Relaxed structures from a DFT study of Mo(cyclo[CCHCHCHCH])CpCl2 adsorbed on Mo(110)

They can include metastable forms and reference structures, such as a clean host or a free molecule. Learned potentials proposed many of the starting structures, and made any amorphous part.

A slab (C10Cl2H9Mo101), relaxed in rev-vdW-DF2 with the first 50 atoms held:
122
Lattice="13.6343 0 0 -4.5448 12.8545 0 0 0 22.5" pbc="T T F"
Mo 0 0 6
Mo 2.727 0 6
Mo 5.454 0 6
Mo 8.181 0 6
Mo 10.907 0 6
Mo -0.909 2.571 6
Mo 1.818 2.571 6
Mo 4.545 2.571 6
Mo 7.272 2.571 6
Mo 9.998 2.571 6
Mo -1.818 5.142 6
Mo 0.909 5.142 6
Mo 3.636 5.142 6
Mo 6.363 5.142 6
Mo 9.089 5.142 6
Mo -2.727 7.713 6
Mo 0 7.713 6
Mo 2.727 7.713 6
Mo 5.454 7.713 6
Mo 8.181 7.713 6
Mo -3.636 10.284 6
Mo -0.909 10.284 6
Mo 1.818 10.284 6
Mo 4.545 10.284 6
Mo 7.272 10.284 6
Mo 0.909 1.286 8.226
Mo 3.636 1.286 8.226
Mo 6.363 1.286 8.226
Mo 9.089 1.286 8.226
Mo 11.816 1.286 8.226
Mo 0 3.856 8.226
Mo 2.727 3.856 8.226
Mo 5.454 3.856 8.226
Mo 8.181 3.856 8.226
Mo 10.907 3.856 8.226
Mo -0.909 6.427 8.226
Mo 1.818 6.427 8.226
Mo 4.545 6.427 8.226
Mo 7.272 6.427 8.226
Mo 9.999 6.427 8.226
Mo -1.818 8.998 8.226
Mo 0.909 8.998 8.226
Mo 3.636 8.998 8.226
Mo 6.363 8.998 8.226
Mo 9.089 8.998 8.226
Mo -2.727 11.569 8.226
Mo 0 11.569 8.226
Mo 2.727 11.569 8.226
Mo 5.454 11.569 8.226
Mo 8.181 11.569 8.226
Mo 10.899 -0.001 10.448
Mo -0.91 2.582 10.444
Mo 4.516 2.553 10.424
Mo 6.369 5.149 10.419
Mo 0.003 7.701 10.443
Mo 2.73 7.711 10.45
Mo 8.202 7.716 10.437
Mo 1.825 10.287 10.448
Mo 4.541 10.279 10.447
Mo 5.446 0.008 10.466
Mo 8.182 0.007 10.451
Mo 13.619 0.006 10.458
Mo 1.817 2.557 10.457
Mo 7.262 2.579 10.47
Mo 9.994 2.578 10.455
Mo 0.934 5.134 10.467
Mo 3.654 5.14 10.47
Mo 11.798 5.146 10.466
Mo 9.069 5.15 10.479
Mo -2.724 7.728 10.453
Mo 5.47 7.702 10.477
Mo -3.622 10.299 10.451
Mo -0.894 10.276 10.458
Mo 7.279 10.273 10.466
Mo -1.836 12.833 10.451
Mo 6.385 1.234 12.598
Mo 0.867 1.29 12.582
Mo 9.091 1.264 12.597
Mo 11.8 1.293 12.597
Mo -0.002 3.849 12.591
Mo 10.918 3.843 12.59
Mo 5.457 3.874 12.597
Mo -0.893 6.422 12.586
Mo 1.813 6.438 12.587
Mo -1.77 8.994 12.576
Mo 0.926 8.985 12.598
Mo 3.628 9.026 12.596
Mo 6.342 9.055 12.601
Mo 0.015 11.536 12.582
Mo -2.731 11.561 12.551
Mo 2.725 11.554 12.6
Mo 5.455 11.58 12.594
Mo 8.167 11.602 12.585
Mo 3.611 1.263 12.656
Mo 2.689 3.845 12.725
Mo 8.213 3.817 12.692
Mo 7.282 6.421 12.71
Mo 10.063 6.449 12.706
Mo 4.513 6.494 12.684
Mo 9.088 9.006 12.665
C 5.036 2.062 14.556
C 7.671 8.304 14.553
C 4.743 3.502 14.71
Mo 6.228 5.05 14.673
H 6.049 1.659 14.794
C 7.883 6.835 14.807
C 3.843 1.295 14.883
C 3.297 3.575 14.946
C 9.366 6.681 14.883
C 9.954 7.997 14.895
H 6.711 8.769 14.869
C 8.924 9.004 14.852
C 2.769 2.238 14.995
Cl 8.075 3.588 15.223
Cl 4.466 6.609 15.214
H -2.658 8.202 15.225
H 3.826 0.283 15.285
H 1.768 1.982 15.348
H 9.009 9.99 15.307
H 2.789 4.431 15.392
H 9.833 5.834 15.39
H 7.349 6.49 15.745

A slab (C10Cl2H9Mo101), relaxed in rev-vdW-DF2 with the first 50 atoms held:
122
Lattice="13.6343 0 0 -4.5448 12.8545 0 0 0 22.5" pbc="T T F"
Mo 0 0 6
Mo 2.727 0 6
Mo 5.454 0 6
Mo 8.181 0 6
Mo 10.907 0 6
Mo -0.909 2.571 6
Mo 1.818 2.571 6
Mo 4.545 2.571 6
Mo 7.272 2.571 6
Mo 9.998 2.571 6
Mo -1.818 5.142 6
Mo 0.909 5.142 6
Mo 3.636 5.142 6
Mo 6.363 5.142 6
Mo 9.089 5.142 6
Mo -2.727 7.713 6
Mo 0 7.713 6
Mo 2.727 7.713 6
Mo 5.454 7.713 6
Mo 8.181 7.713 6
Mo -3.636 10.284 6
Mo -0.909 10.284 6
Mo 1.818 10.284 6
Mo 4.545 10.284 6
Mo 7.272 10.284 6
Mo 0.909 1.286 8.226
Mo 3.636 1.286 8.226
Mo 6.363 1.286 8.226
Mo 9.089 1.286 8.226
Mo 11.816 1.286 8.226
Mo 0 3.856 8.226
Mo 2.727 3.856 8.226
Mo 5.454 3.856 8.226
Mo 8.181 3.856 8.226
Mo 10.907 3.856 8.226
Mo -0.909 6.427 8.226
Mo 1.818 6.427 8.226
Mo 4.545 6.427 8.226
Mo 7.272 6.427 8.226
Mo 9.999 6.427 8.226
Mo -1.818 8.998 8.226
Mo 0.909 8.998 8.226
Mo 3.636 8.998 8.226
Mo 6.363 8.998 8.226
Mo 9.089 8.998 8.226
Mo -2.727 11.569 8.226
Mo 0 11.569 8.226
Mo 2.727 11.569 8.226
Mo 5.454 11.569 8.226
Mo 8.181 11.569 8.226
Mo 4.534 2.538 10.423
Mo 1.804 2.568 10.444
Mo 9.994 2.591 10.446
Mo 8.194 7.726 10.442
Mo 4.567 10.297 10.432
Mo 7.279 10.286 10.448
Mo 0.905 12.831 10.418
Mo 8.165 0.003 10.463
Mo 10.893 0.019 10.469
Mo -0.906 2.575 10.454
Mo 7.279 2.579 10.46
Mo 0.911 5.134 10.46
Mo 3.628 5.116 10.452
Mo -1.82 5.151 10.473
Mo 6.342 5.15 10.458
Mo 9.084 5.173 10.45
Mo -2.713 7.707 10.465
Mo 0.005 7.711 10.465
Mo 2.736 7.688 10.451
Mo 5.463 7.715 10.483
Mo -3.63 10.284 10.47
Mo -0.904 10.273 10.461
Mo 1.832 10.27 10.469
Mo -1.827 12.845 10.464
Mo 9.085 12.852 10.461
Mo 3.608 1.241 12.529
Mo 5.483 11.603 12.549
Mo 0.885 1.276 12.599
Mo 6.349 1.253 12.645
Mo 11.847 1.301 12.594
Mo 2.707 3.848 12.633
Mo 5.428 3.784 12.613
Mo 8.132 3.825 12.615
Mo 10.936 3.848 12.569
Mo 0.026 3.869 12.592
Mo -0.902 6.436 12.605
Mo 1.872 6.471 12.636
Mo -1.797 8.981 12.61
Mo 0.917 9.014 12.629
Mo 6.375 8.997 12.62
Mo 9.095 9.019 12.557
Mo -0.009 11.543 12.573
Mo -2.731 11.555 12.604
Mo 2.746 11.598 12.6
Mo 8.193 11.572 12.602
Mo 4.547 6.404 12.746
Mo 10.006 6.389 12.65
Mo 7.302 6.455 12.658
Mo 3.661 9.097 12.657
Mo 9.142 1.312 12.751
Mo 6.22 5.092 14.616
C 3.092 6.837 14.634
C 2.485 8.22 14.58
C 8.581 2.835 14.723
C 7.117 3.135 14.67
C 4.815 8.489 14.682
C 6.46 1.816 14.825
C 4.575 7.018 14.819
C 3.551 9.194 14.832
C 7.463 0.793 14.905
C 8.776 1.402 14.94
Cl 4.001 3.805 14.896
Cl 8.422 6.295 14.955
H 1.488 8.402 15.019
H 9.304 3.554 15.119
H 5.753 8.933 15.06
H 5.457 1.683 15.226
H 2.607 6.058 15.231
H 2.721 12.639 15.28
H 3.411 10.135 15.363
H 9.612 0.984 15.5
H 5.04 6.545 15.738

A slab (C10Cl2H9Mo101), relaxed in rev-vdW-DF2 with the first 50 atoms held:
122
Lattice="13.6343 0 0 -4.5448 12.8545 0 0 0 22.5" pbc="T T F"
Mo 0 0 6
Mo 2.727 0 6
Mo 5.454 0 6
Mo 8.181 0 6
Mo 10.907 0 6
Mo -0.909 2.571 6
Mo 1.818 2.571 6
Mo 4.545 2.571 6
Mo 7.272 2.571 6
Mo 9.998 2.571 6
Mo -1.818 5.142 6
Mo 0.909 5.142 6
Mo 3.636 5.142 6
Mo 6.363 5.142 6
Mo 9.089 5.142 6
Mo -2.727 7.713 6
Mo 0 7.713 6
Mo 2.727 7.713 6
Mo 5.454 7.713 6
Mo 8.181 7.713 6
Mo -3.636 10.284 6
Mo -0.909 10.284 6
Mo 1.818 10.284 6
Mo 4.545 10.284 6
Mo 7.272 10.284 6
Mo 0.909 1.286 8.226
Mo 3.636 1.286 8.226
Mo 6.363 1.286 8.226
Mo 9.089 1.286 8.226
Mo 11.816 1.286 8.226
Mo 0 3.856 8.226
Mo 2.727 3.856 8.226
Mo 5.454 3.856 8.226
Mo 8.181 3.856 8.226
Mo 10.907 3.856 8.226
Mo -0.909 6.427 8.226
Mo 1.818 6.427 8.226
Mo 4.545 6.427 8.226
Mo 7.272 6.427 8.226
Mo 9.999 6.427 8.226
Mo -1.818 8.998 8.226
Mo 0.909 8.998 8.226
Mo 3.636 8.998 8.226
Mo 6.363 8.998 8.226
Mo 9.089 8.998 8.226
Mo -2.727 11.569 8.226
Mo 0 11.569 8.226
Mo 2.727 11.569 8.226
Mo 5.454 11.569 8.226
Mo 8.181 11.569 8.226
Mo -0.896 2.561 10.447
Mo 1.841 2.579 10.424
Mo -1.817 5.142 10.444
Mo 9.069 5.137 10.449
Mo 0.007 7.718 10.44
Mo 2.738 7.703 10.449
Mo 10.908 7.681 10.435
Mo 7.268 10.264 10.448
Mo 2.725 0.01 10.492
Mo 5.452 0.003 10.459
Mo 8.177 -0.001 10.464
Mo 10.9 0.007 10.452
Mo 4.562 2.56 10.455
Mo 7.271 2.568 10.467
Mo 9.997 2.575 10.452
Mo 3.648 5.14 10.451
Mo 6.362 5.142 10.467
Mo 0.887 5.155 10.47
Mo 5.459 7.71 10.46
Mo 8.177 7.712 10.458
Mo -0.943 10.327 10.461
Mo 1.803 10.292 10.467
Mo 4.545 10.285 10.452
Mo 10 10.259 10.466
Mo 9.094 12.829 10.451
Mo 10.923 3.849 12.54
Mo 2.771 3.872 12.533
Mo 0.967 8.969 12.534
Mo 3.658 1.237 12.624
Mo 6.367 1.285 12.6
Mo 9.088 1.287 12.608
Mo 11.79 1.341 12.615
Mo 5.462 3.843 12.607
Mo 0.029 3.853 12.573
Mo 8.172 3.85 12.594
Mo 1.877 6.408 12.577
Mo 4.566 6.431 12.612
Mo 7.249 6.421 12.603
Mo 9.96 6.433 12.561
Mo -1.82 8.924 12.582
Mo 3.669 9.001 12.585
Mo 6.366 9.007 12.586
Mo 2.739 11.575 12.581
Mo 5.449 11.581 12.596
Mo 8.121 11.604 12.587
Mo 0.918 1.406 12.652
Mo 9.074 9.005 12.721
Mo 0.006 11.542 12.715
Mo -2.828 11.582 12.844
Mo -0.901 6.388 12.938
C 13.255 0.783 14.501
C -1.333 7.869 14.628
C 9.157 12.21 14.596
Mo -2.038 10.009 14.675
C 1.947 0.802 14.757
C 0.761 1.641 14.823
C -2.144 6.654 14.797
C 0.041 7.42 14.832
H 12.236 1.065 14.853
H 10.396 6.644 14.935
C -3.022 12.226 14.91
H 0.907 8.08 14.974
C -1.286 5.546 15.111
C 0.058 6.017 15.119
H 8.541 11.482 15.143
H 2.911 1.147 15.158
Cl 0.159 10.971 15.185
H 0.703 2.619 15.305
Cl 9.411 9.071 15.268
H 12.024 4.543 15.389
H 0.939 5.433 15.383
H -2.72 11.736 15.87

A slab (C10Cl2H9Mo101), relaxed in rev-vdW-DF2 with the first 50 atoms held:
122
Lattice="13.6343 0 0 -4.5448 12.8545 0 0 0 22.5" pbc="T T F"
Mo 0 0 6
Mo 2.727 0 6
Mo 5.454 0 6
Mo 8.181 0 6
Mo 10.907 0 6
Mo -0.909 2.571 6
Mo 1.818 2.571 6
Mo 4.545 2.571 6
Mo 7.272 2.571 6
Mo 9.998 2.571 6
Mo -1.818 5.142 6
Mo 0.909 5.142 6
Mo 3.636 5.142 6
Mo 6.363 5.142 6
Mo 9.089 5.142 6
Mo -2.727 7.713 6
Mo 0 7.713 6
Mo 2.727 7.713 6
Mo 5.454 7.713 6
Mo 8.181 7.713 6
Mo -3.636 10.284 6
Mo -0.909 10.284 6
Mo 1.818 10.284 6
Mo 4.545 10.284 6
Mo 7.272 10.284 6
Mo 0.909 1.286 8.226
Mo 3.636 1.286 8.226
Mo 6.363 1.286 8.226
Mo 9.089 1.286 8.226
Mo 11.816 1.286 8.226
Mo 0 3.856 8.226
Mo 2.727 3.856 8.226
Mo 5.454 3.856 8.226
Mo 8.181 3.856 8.226
Mo 10.907 3.856 8.226
Mo -0.909 6.427 8.226
Mo 1.818 6.427 8.226
Mo 4.545 6.427 8.226
Mo 7.272 6.427 8.226
Mo 9.999 6.427 8.226
Mo -1.818 8.998 8.226
Mo 0.909 8.998 8.226
Mo 3.636 8.998 8.226
Mo 6.363 8.998 8.226
Mo 9.089 8.998 8.226
Mo -2.727 11.569 8.226
Mo 0 11.569 8.226
Mo 2.727 11.569 8.226
Mo 5.454 11.569 8.226
Mo 8.181 11.569 8.226
Mo -0.899 2.589 10.443
Mo 7.269 2.579 10.429
Mo -1.818 5.145 10.447
Mo 0.923 5.161 10.432
Mo 5.462 7.694 10.427
Mo 10.906 7.709 10.434
Mo -0.906 10.286 10.445
Mo 1.804 10.296 10.444
Mo 4.536 10.267 10.442
Mo 6.386 12.848 10.446
Mo -0.002 0.014 10.461
Mo 2.712 0.006 10.474
Mo 8.168 0.012 10.453
Mo 1.83 2.584 10.453
Mo 4.552 2.567 10.452
Mo 10.014 2.558 10.481
Mo 3.641 5.127 10.453
Mo 6.362 5.144 10.458
Mo 9.096 5.14 10.468
Mo -0.001 7.716 10.452
Mo 2.732 7.692 10.468
Mo 8.178 7.719 10.475
Mo -3.633 10.276 10.464
Mo 7.26 10.29 10.465
Mo 0.906 12.851 10.457
Mo 9.021 1.34 12.546
Mo 3.552 9 12.542
Mo 3.625 1.3 12.602
Mo 6.336 1.3 12.599
Mo -0.014 3.838 12.605
Mo 2.757 3.849 12.571
Mo 5.475 3.833 12.577
Mo 8.171 3.865 12.579
Mo -0.924 6.446 12.57
Mo 1.805 6.407 12.567
Mo 10.03 6.407 12.596
Mo -1.779 8.984 12.593
Mo 0.899 9.003 12.594
Mo 9.218 8.96 12.607
Mo 8.162 11.519 12.64
Mo -2.675 11.56 12.571
Mo 0.022 11.566 12.616
Mo 5.386 11.568 12.614
Mo 11.803 1.231 12.718
Mo 0.904 1.329 12.684
Mo 10.973 3.844 12.734
Mo 4.587 6.432 12.698
Mo 7.281 6.429 12.699
Mo 6.357 8.97 12.668
Mo 2.674 11.612 12.66
C 0.131 2.73 14.65
Mo 6.579 10.949 14.65
C -0.312 1.321 14.746
C 11.373 2.632 14.742
C -1.116 3.573 14.656
C 4.71 8.37 14.667
C 6.085 6.514 14.839
C 6.923 7.72 14.776
C 6.058 8.915 14.823
Cl 9.022 10.489 14.833
C 11.88 1.274 14.928
C 4.693 6.93 14.878
H 3.803 8.977 14.862
Cl 4.19 11.689 14.924
H 0.323 0.538 15.175
H 10.419 2.92 15.195
H 0.988 3.064 15.241
H 7.945 7.73 15.157
H -1.117 4.481 15.265
H 6.427 5.585 15.298
H 3.915 6.404 15.431
H 11.369 0.555 15.583

A slab (C10Cl2H9Mo101), relaxed in rev-vdW-DF2 with the first 50 atoms held:
122
Lattice="13.6343 0 0 -4.5448 12.8545 0 0 0 22.5" pbc="T T F"
Mo 0 0 6
Mo 2.727 0 6
Mo 5.454 0 6
Mo 8.181 0 6
Mo 10.907 0 6
Mo -0.909 2.571 6
Mo 1.818 2.571 6
Mo 4.545 2.571 6
Mo 7.272 2.571 6
Mo 9.998 2.571 6
Mo -1.818 5.142 6
Mo 0.909 5.142 6
Mo 3.636 5.142 6
Mo 6.363 5.142 6
Mo 9.089 5.142 6
Mo -2.727 7.713 6
Mo 0 7.713 6
Mo 2.727 7.713 6
Mo 5.454 7.713 6
Mo 8.181 7.713 6
Mo -3.636 10.284 6
Mo -0.909 10.284 6
Mo 1.818 10.284 6
Mo 4.545 10.284 6
Mo 7.272 10.284 6
Mo 0.909 1.286 8.226
Mo 3.636 1.286 8.226
Mo 6.363 1.286 8.226
Mo 9.089 1.286 8.226
Mo 11.816 1.286 8.226
Mo 0 3.856 8.226
Mo 2.727 3.856 8.226
Mo 5.454 3.856 8.226
Mo 8.181 3.856 8.226
Mo 10.907 3.856 8.226
Mo -0.909 6.427 8.226
Mo 1.818 6.427 8.226
Mo 4.545 6.427 8.226
Mo 7.272 6.427 8.226
Mo 9.999 6.427 8.226
Mo -1.818 8.998 8.226
Mo 0.909 8.998 8.226
Mo 3.636 8.998 8.226
Mo 6.363 8.998 8.226
Mo 9.089 8.998 8.226
Mo -2.727 11.569 8.226
Mo 0 11.569 8.226
Mo 2.727 11.569 8.226
Mo 5.454 11.569 8.226
Mo 8.181 11.569 8.226
Mo 4.514 2.528 10.394
Mo -0.909 2.578 10.445
Mo 10.004 2.566 10.447
Mo 0.898 5.15 10.442
Mo 6.374 5.153 10.409
Mo -0.002 7.707 10.444
Mo 2.722 7.714 10.449
Mo 8.199 7.712 10.441
Mo 1.822 10.284 10.448
Mo 4.545 10.272 10.442
Mo 3.648 12.849 10.444
Mo 6.361 12.846 10.446
Mo 5.433 0.009 10.481
Mo 13.628 0.001 10.464
Mo 1.835 2.556 10.48
Mo 7.273 2.57 10.458
Mo 3.64 5.146 10.46
Mo 9.067 5.15 10.483
Mo 11.787 5.149 10.462
Mo -2.73 7.731 10.457
Mo 5.468 7.696 10.48
Mo -3.62 10.302 10.456
Mo -0.901 10.28 10.468
Mo 7.284 10.267 10.472
Mo -1.82 12.851 10.493
Mo 5.441 3.834 12.53
Mo 6.42 1.18 12.566
Mo 9.116 1.244 12.592
Mo 0.872 1.287 12.587
Mo 11.802 1.283 12.603
Mo 10.927 3.836 12.595
Mo -0.033 3.85 12.592
Mo 2.61 3.884 12.573
Mo -0.908 6.428 12.591
Mo 1.782 6.437 12.593
Mo -1.786 9.002 12.575
Mo 0.92 8.981 12.601
Mo 3.624 9.01 12.599
Mo 6.318 9.013 12.603
Mo 0.01 11.54 12.59
Mo 2.739 11.528 12.59
Mo -2.708 11.594 12.585
Mo 5.464 11.558 12.599
Mo 8.172 11.584 12.587
Mo 8.232 3.771 12.661
Mo 4.475 6.447 12.678
Mo 7.252 6.383 12.738
Mo 10.031 6.439 12.707
Mo 9.08 8.988 12.689
Mo 3.683 1.363 12.994
C 4.801 2.929 14.576
Mo 6.187 4.811 14.598
C 7.536 8.179 14.551
H 6.266 1.2 14.836
C 5.21 1.54 14.758
C 3.354 2.872 14.752
H 2.696 3.768 14.827
C 9.216 6.551 14.886
C 7.731 6.709 14.856
C 9.821 7.86 14.906
H 6.585 8.661 14.875
C 8.797 8.877 14.852
C 4.098 0.728 15.184
C 2.938 1.56 15.179
Cl 8.09 3.446 15.185
Cl 4.347 6.257 15.214
H -2.8 8.049 15.264
H 9.688 5.692 15.367
H 8.864 9.836 15.367
H 1.942 1.289 15.526
H -0.387 12.553 15.534
H 7.197 6.394 15.79
